Relaxed crystal structures

Ba2AgSb (Fm-3m), relaxed in HSEsol:
{"group": "Fm-3m", "cell": {"a": 8.223}, "sites": [["Ba", "8c", 0.25, 0.25, 0.25], ["Ag", "4a", 0, 0, 0], ["Sb", "4b", 0.5, 0.5, 0.5]]}

BaCd2Sb2 (I4/mmm), relaxed in HSEsol:
{"group": "I4/mmm", "cell": {"a": 4.515, "c": 14.68}, "sites": [["Ba", "2a", 0, 0, 0], ["Cd", "4d", 0, 0.5, 0.25], ["Sb", "4e", 0, 0, 0.3754]]}

LiBaInSb2 (I-4m2), relaxed in HSEsol:
{"group": "I-4m2", "cell": {"a": 4.466, "c": 14.556}, "sites": [["Ba", "2a", 0, 0, 0], ["Li", "2c", 0, 0.5, 0.25], ["In", "2d", 0, 0.5, 0.75], ["Sb", "4e", 0, 0, 0.3728]]}

BaMg4GeSb2 (P4/mmm), relaxed in HSEsol:
{"group": "P4/mmm", "cell": {"a": 4.508, "c": 10.503}, "sites": [["Ba", "1a", 0, 0, 0], ["Ge", "1b", 0, 0, 0.5], ["Sb", "2h", 0.5, 0.5, 0.1832], ["Mg", "4i", 0, 0.5, 0.3496]]}

BaMg4SnSb2 (P4/mmm), relaxed in HSEsol:
{"group": "P4/mmm", "cell": {"a": 4.607, "c": 10.689}, "sites": [["Ba", "1a", 0, 0, 0], ["Sn", "1b", 0, 0, 0.5], ["Sb", "2h", 0.5, 0.5, 0.18], ["Mg", "4i", 0, 0.5, 0.341]]}

Li3BaMg2Sb3 (P-4m2), relaxed in HSEsol:
{"group": "P-4m2", "cell": {"a": 4.557, "c": 10.646}, "sites": [["Ba", "1a", 0, 0, 0], ["Sb", "1d", 0, 0, 0.5], ["Li", "1c", 0.5, 0.5, 0.5], ["Sb", "2f", 0.5, 0.5, 0.1789], ["Mg", "2g", 0, 0.5, 0.324], ["Li", "2g", 0, 0.5, 0.6791]]}

BaMg4PbSb2 (P4/mmm), relaxed in HSEsol:
{"group": "P4/mmm", "cell": {"a": 4.623, "c": 10.726}, "sites": [["Ba", "1a", 0, 0, 0], ["Pb", "1b", 0, 0, 0.5], ["Sb", "2h", 0.5, 0.5, 0.1795], ["Mg", "4i", 0, 0.5, 0.3395]]}

BaMg4GeSb2 (R-3m), relaxed in HSEsol:
{"group": "R-3m", "cell": {"a": 4.65, "c": 35.418}, "sites": [["Ge", "3a", 0, 0, 0], ["Ba", "3b", 0, 0, 0.5], ["Sb", "6c", 0, 0, 0.2284], ["Mg", "6c", 0, 0, 0.0781], ["Mg", "6c", 0, 0, 0.3091]]}

BaMg4GeSb2 (R3m), relaxed in HSEsol:
{"group": "R3m", "cell": {"a": 4.667, "c": 36.016}, "sites": [["Sb", "3a", 0, 0, 0], ["Ba", "3a", 0, 0, 0.4938], ["Sb", "3a", 0, 0, 0.2264], ["Ge", "3a", 0, 0, 0.775], ["Mg", "3a", 0, 0, 0.0908], ["Mg", "3a", 0, 0, 0.9151], ["Mg", "3a", 0, 0, 0.3039], ["Mg", "3a", 0, 0, 0.7039]]}
